Relaxed structures: KFeAs

Films of KFeAs with (100) faces were cut to different thicknesses. Each has the bulk's composition, and bare surfaces. Indices refer to the conventional cell of the ordered crystal (P4/nmm). The in-plane lattice was held at the bulk's, and all atoms relaxed.

The (100) surface of KFeAs (P4/nmm), 3.8 Å film, spin-polarized, relaxed in PBEsol (Quantum ESPRESSO):
6
Lattice="3.8411 0 0 0 10.3259 0 0 0 14.922" pbc="T T F"
K 0 8.001 5.864
As 0 1.411 6.435
Fe 1.921 0.187 6.806
Fe 0 10.139 8.116
As 1.921 8.915 8.487
K 1.921 2.325 9.058

The (100) surface of KFeAs (P4/nmm), 5.8 Å film, spin-polarized, relaxed in PBEsol (Quantum ESPRESSO):
9
Lattice="3.8411 0 0 0 10.3259 0 0 0 16.8439" pbc="T T F"
K 0 7.992 5.761
As 0 1.193 6.791
Fe 1.921 0.015 7.254
K 1.921 3.358 8.422
As 1.921 8.142 8.422
Fe 0 9.655 8.422
Fe 1.921 0.015 9.59
As 0 1.193 10.053
K 0 7.992 11.083

The (100) surface of KFeAs (P4/nmm), 7.7 Å film, spin-polarized, relaxed in PBEsol (Quantum ESPRESSO):
12
Lattice="3.8411 0 0 0 10.3259 0 0 0 18.7659" pbc="T T F"
K 0 7.918 6.083
As 0 0.992 6.442
Fe 1.921 0.037 7.141
K 1.921 3.199 7.975
Fe 0 10.179 8.566
As 1.921 8.697 8.725
As 0 1.629 10.041
Fe 1.921 0.147 10.2
K 0 7.127 10.791
Fe 0 10.289 11.625
As 1.921 9.334 12.324
K 1.921 2.408 12.683

The (100) surface of KFeAs (P4/nmm), 9.6 Å film, spin-polarized, relaxed in PBEsol (Quantum ESPRESSO):
15
Lattice="3.8411 0 0 0 10.3259 0 0 0 20.6879" pbc="T T F"
K 0 8.065 5.993
As 0 1.083 6.534
Fe 1.921 0.108 7.196
K 1.921 3.097 8.257
Fe 0 10.161 8.615
As 1.921 8.683 8.659
As 0 1.363 10.344
K 0 6.815 10.344
Fe 1.921 10.286 10.344
As 1.921 8.683 12.029
Fe 0 10.161 12.073
K 1.921 3.097 12.431
Fe 1.921 0.108 13.492
As 0 1.083 14.154
K 0 8.065 14.695
